Relaxed structures: Hg0.125Cd0.875S/ZnSe0.625Te0.375 on InP(001)

Each layer is strained to the substrate's lattice, and an alloy is one quasirandom cell.

A superlattice of the two layers (Cd20Hg4S24Se17Te7Zn24), relaxed in r2SCAN:
96
Lattice="8.3226 0 0 0 8.3226 0 0 0 34.6932" pbc="T T T"
Hg 0.007 0.003 0.619
Cd 4.16 0.081 0.715
Cd 4.159 4.086 0.742
Cd 0.005 4.154 0.672
S 2.073 0.014 2.172
S 6.256 0.003 2.159
S 2.06 4.146 2.179
S 6.264 4.161 2.167
Cd 2.08 6.245 3.631
Cd 6.245 6.246 3.635
Cd 2.06 2.077 3.659
Hg 6.264 2.076 3.673
S 4.144 2.08 5.128
S 0.001 6.243 5.11
S 4.162 6.243 5.103
S 0.018 2.08 5.167
Cd -0.001 4.18 6.604
Cd 4.162 4.168 6.586
Cd -0.001 8.305 6.605
Cd 4.162 8.316 6.588
S 2.086 4.165 8.065
S 6.237 4.164 8.064
S 2.085 8.32 8.066
S 6.237 8.32 8.065
Cd 2.084 2.08 9.532
Cd 6.239 2.08 9.534
Cd 2.084 6.243 9.537
Cd 6.238 6.243 9.538
S 0.001 2.094 11
S 4.161 2.081 11.01
S 0.001 6.225 10.999
S 4.16 6.244 11.007
Cd 4.159 0 12.475
Cd 0.003 4.159 12.491
Cd 4.157 4.164 12.475
Hg 0.004 8.322 12.491
S 6.236 4.186 13.943
S 2.085 4.168 13.956
S 2.102 8.317 13.978
S 6.224 8.304 13.965
Cd 2.092 2.09 15.42
Hg 6.203 2.092 15.428
Cd 2.08 6.234 15.448
Cd 6.239 6.236 15.456
S 0.007 2.087 16.889
S 4.137 2.087 16.95
S -0.001 6.235 16.921
S 4.158 6.233 16.935
Zn 8.318 0.02 18.069
Zn 8.319 4.14 18.092
Zn 4.158 4.166 18.142
Zn 4.156 8.313 18.114
Se 2.057 0.012 19.429
Se 6.256 0.013 19.425
Se 2.057 4.146 19.475
Se 6.259 4.145 19.47
Zn 2.065 2.056 20.829
Zn 6.252 2.057 20.825
Zn 1.994 6.262 20.774
Zn 6.324 6.263 20.768
Se 4.16 2.02 22.182
Se 8.319 2.046 22.192
Te 4.161 6.265 22.236
Se 8.319 6.289 22.205
Zn 8.321 4.164 23.474
Zn 8.321 0.02 23.644
Zn 4.161 4.021 23.577
Zn 4.161 0.095 23.742
Se 2.048 0.042 25.075
Se 6.274 0.043 25.076
Te 2.047 4.127 25.084
Te 6.274 4.127 25.085
Zn 2.082 6.345 26.491
Zn 6.244 6.345 26.491
Zn 1.979 1.986 26.607
Zn 6.346 1.986 26.607
Se 0.002 2.039 28.077
Te 4.163 2.044 28.068
Te 0.002 6.275 28.064
Te 4.164 6.282 28.072
Zn 0.004 4.063 29.498
Zn 0.004 0.091 29.577
Zn 4.166 4.154 29.6
Zn 4.166 0.01 29.686
Se 2.051 4.128 30.913
Se 6.28 4.128 30.914
Se 2.049 0.034 30.976
Se 6.282 0.034 30.977
Zn 1.983 6.224 32.244
Zn 6.35 6.224 32.246
Zn 2.083 2.1 32.352
Zn 6.247 2.1 32.353
Se 0.004 2.109 33.692
Se 4.164 2.094 33.694
Se 0.006 6.21 33.686
Te 4.165 6.233 33.686
